Relaxed crystal structures

CsSbO2 (C2/c), relaxed in r2SCAN:
{"group": "C2/c", "cell": {"a": 8.116, "b": 10.011, "c": 5.584, "beta": 121.8}, "sites": [["Cs", "4e", 0, 0.1478, 0.25], ["Sb", "4e", 0, 0.5796, 0.25], ["O", "8f", 0.1707, 0.4578, 0.2013]]}

Sb6O13 (Imm2), relaxed in r2SCAN:
{"group": "Imm2", "cell": {"a": 7.235, "b": 7.26, "c": 10.421}, "sites": [["Sb", "4c", 0.2348, 0, 0.168], ["Sb", "4c", 0.25, 0, 0.6554], ["Sb", "4d", 0, 0.2528, 0.4096], ["O", "2a", 0, 0, 0.0794], ["O", "2a", 0, 0, 0.3366], ["O", "2a", 0, 0, 0.7226], ["O", "2b", 0, 0.5, 0.4742], ["O", "2b", 0, 0.5, 0.0903], ["O", "8e", 0.1959, 0.208, 0.5357], ["O", "8e", 0.1907, 0.2884, 0.2748]]}

Sb6O13 (Cm), relaxed in r2SCAN:
{"group": "Cm", "cell": {"a": 12.682, "b": 7.317, "c": 7.209, "beta": 124.33}, "sites": [["Sb", "2a", 0.195, 0, 0.97], ["Sb", "2a", 0.1579, 0, 0.4148], ["Sb", "2a", 0.679, 0, 0.4099], ["Sb", "2a", 0.6695, 0, 0.9022], ["Sb", "4b", 0.4261, 0.2514, 0.4098], ["O", "2a", 0.0971, 0, 0.1009], ["O", "2a", 0.3599, 0, 0.3139], ["O", "2a", 0.7399, 0, 0.7241], ["O", "2a", 0.9907, 0, 0.4369], ["O", "2a", 0.606, 0, 0.0909], ["O", "4b", 0.56, 0.2146, 0.3485], ["O", "4b", 0.5491, 0.2024, 0.726], ["O", "4b", 0.289, 0.2872, 0.0832], ["O", "4b", 0.3003, 0.2993, 0.4756]]}

Cs3Sb3O8 (P-3m1), relaxed in r2SCAN:
{"group": "P-3m1", "cell": {"a": 6.284, "c": 8.456}, "sites": [["Cs", "1a", 0, 0, 0], ["Cs", "2d", "1/3", "2/3", 0.2832], ["Sb", "1b", 0, 0, 0.5], ["Sb", "2d", "1/3", "2/3", 0.7325], ["O", "2d", "1/3", "2/3", 0.951], ["O", "6i", 0.1688, 0.8312, 0.6547]]}

Sb6O13 (C2), relaxed in r2SCAN:
{"group": "C2", "cell": {"a": 10.177, "b": 10.506, "c": 7.371, "beta": 134.96}, "sites": [["Sb", "4c", 0.2389, 0.172, 0.1846], ["Sb", "4c", 0.2513, 0.6694, 0.2618], ["Sb", "4c", -0.0088, 0.4209, 0.7389], ["O", "2a", 0, 0.0923, 0], ["O", "2a", 0, 0.3555, 0], ["O", "2a", 0, 0.7327, 0], ["O", "2b", 0, 0.4866, 0.5], ["O", "2b", 0, 0.1016, 0.5], ["O", "4c", 0.198, 0.5522, 0.9813], ["O", "4c", 0.1961, 0.5449, 0.3931], ["O", "4c", 0.1854, 0.2838, 0.8961], ["O", "4c", 0.1975, 0.296, 0.5017]]}

Sb6O13 (Cm), no spin, relaxed in r2SCAN:
{"group": "Cm", "cell": {"a": 12.837, "b": 7.239, "c": 7.394, "beta": 125.35}, "sites": [["Sb", "4b", 0.162, 0.2386, 0.112], ["Sb", "4b", 0.6602, 0.2507, 0.6601], ["Sb", "2a", 0.4171, 0, 0.1826], ["Sb", "2a", 0.4061, 0, 0.6748], ["O", "2a", 0.0793, 0, 0.0384], ["O", "2a", 0.3439, 0, 0.3589], ["O", "2a", 0.723, 0, 0.7429], ["O", "2a", 0.4757, 0, 0.9919], ["O", "2a", 0.095, 0, 0.6112], ["O", "4b", 0.5318, 0.2011, 0.3479], ["O", "4b", 0.5453, 0.191, 0.7696], ["O", "4b", 0.2761, 0.1879, 0.9978], ["O", "4b", 0.2878, 0.1985, 0.604]]}

Cs2Sb2O5 (P4/nmm), relaxed in r2SCAN:
{"group": "P4/nmm", "origin": 1, "cell": {"a": 7.698, "c": 7.09}, "sites": [["Sb", "2a", 0, 0, 0], ["Sb", "2c", 0, 0.5, 0.1161], ["Cs", "4e", 0.25, 0.25, 0.5], ["O", "8i", 0, 0.1984, 0.1579], ["O", "2c", 0, 0.5, 0.3789]]}
